Relaxed structures: Fm-3m TiN(100) on P21/c Ba2TiO4(001)

10 cells of TiN(100) on 2 of Ba2TiO4(001), with [011] along [100]; the film is strained by +2.3% and +1.8% in the plane and −0.6% along its normal. The learned potential PET-MAD placed the film on the substrate, for up to three pairs of terminations. DFT then relaxed up to 6 Å on each side of the interface, with the rest of the substrate held and the rest of the film rigid, and the same atoms of each slab alone.

The strained slab of Fm-3m TiN(100) alone (60 N and 60 Ti atoms), relaxed in r2SCAN+rVV10:
120
Lattice="6.0955 0 0 0 15.3073 0 0 0 24" pbc="T T F"
N 1.58 1.756 6.736
N 4.628 1.756 6.735
N 1.58 4.817 6.735
N 4.628 4.817 6.735
N 1.58 7.879 6.736
N 4.628 7.879 6.735
N 1.58 10.94 6.735
N 4.628 10.94 6.735
N 1.581 14.002 6.735
N 4.628 14.001 6.735
Ti 0.057 0.225 6.892
Ti 3.104 0.224 6.892
Ti 0.056 3.287 6.892
Ti 3.104 3.286 6.892
Ti 0.056 6.347 6.892
Ti 3.104 6.347 6.892
Ti 0.056 9.409 6.892
Ti 3.104 9.409 6.892
Ti 0.056 12.47 6.892
Ti 3.103 12.471 6.892
N 0.056 0.225 8.85
N 3.104 0.225 8.85
N 0.056 3.287 8.85
N 3.104 3.286 8.85
N 0.056 6.348 8.85
N 3.104 6.348 8.85
N 0.056 9.409 8.85
N 3.104 9.409 8.85
N 0.056 12.471 8.85
N 3.104 12.471 8.849
Ti 1.58 1.755 8.884
Ti 4.628 1.755 8.884
Ti 1.58 4.818 8.884
Ti 4.628 4.818 8.884
Ti 1.58 7.879 8.884
Ti 4.628 7.879 8.884
Ti 1.58 10.94 8.884
Ti 4.628 10.94 8.884
Ti 1.579 14.002 8.884
Ti 4.628 14.002 8.884
Ti 0.056 0.225 10.936
Ti 3.104 0.225 10.936
Ti 0.056 3.287 10.936
Ti 3.103 3.287 10.936
Ti 0.056 6.348 10.936
Ti 3.104 6.348 10.936
Ti 0.056 9.41 10.936
Ti 3.104 9.409 10.936
Ti 0.056 12.471 10.936
Ti 3.104 12.471 10.936
N 1.58 1.756 10.978
N 4.628 1.756 10.978
N 1.58 4.817 10.978
N 4.628 4.817 10.978
N 1.58 7.879 10.978
N 4.628 7.879 10.978
N 1.58 10.94 10.978
N 4.628 10.94 10.978
N 1.58 14.002 10.978
N 4.628 14.001 10.978
N 0.058 0.225 13.037
N 3.106 0.225 13.037
N 0.058 3.287 13.037
N 3.106 3.287 13.037
N 0.058 6.348 13.037
N 3.106 6.348 13.037
N 0.058 9.409 13.037
N 3.106 9.409 13.037
N 0.058 12.471 13.037
N 3.106 12.471 13.037
Ti 1.579 1.757 13.062
Ti 4.626 1.757 13.062
Ti 1.579 4.818 13.062
Ti 4.626 4.818 13.062
Ti 1.579 7.879 13.062
Ti 4.626 7.879 13.062
Ti 1.579 10.941 13.062
Ti 4.626 10.941 13.062
Ti 1.579 14.002 13.062
Ti 4.626 14.002 13.062
Ti 0.056 0.224 15.13
Ti 3.104 0.224 15.13
Ti 0.056 3.286 15.13
Ti 3.104 3.286 15.13
Ti 0.056 6.347 15.13
Ti 3.104 6.347 15.13
Ti 0.056 9.408 15.13
Ti 3.104 9.408 15.13
Ti 0.056 12.47 15.13
Ti 3.104 12.47 15.13
N 1.582 1.755 15.15
N 4.63 1.755 15.15
N 1.582 4.817 15.15
N 4.63 4.817 15.15
N 1.582 7.878 15.15
N 4.63 7.878 15.15
N 1.582 10.94 15.15
N 4.63 10.94 15.15
N 1.582 14.001 15.15
N 4.63 14.001 15.15
Ti 1.582 1.754 17.111
Ti 4.63 1.754 17.111
Ti 1.582 4.816 17.111
Ti 4.63 4.816 17.111
Ti 1.582 7.877 17.111
Ti 4.63 7.877 17.111
Ti 1.582 10.939 17.111
Ti 4.63 10.939 17.111
Ti 1.582 14 17.111
Ti 4.63 14 17.111
N 0.06 0.226 17.273
N 3.108 0.226 17.273
N 0.06 3.287 17.273
N 3.108 3.287 17.273
N 0.06 6.349 17.273
N 3.108 6.349 17.273
N 0.06 9.41 17.273
N 3.108 9.41 17.273
N 0.06 12.472 17.273
N 3.108 12.472 17.273
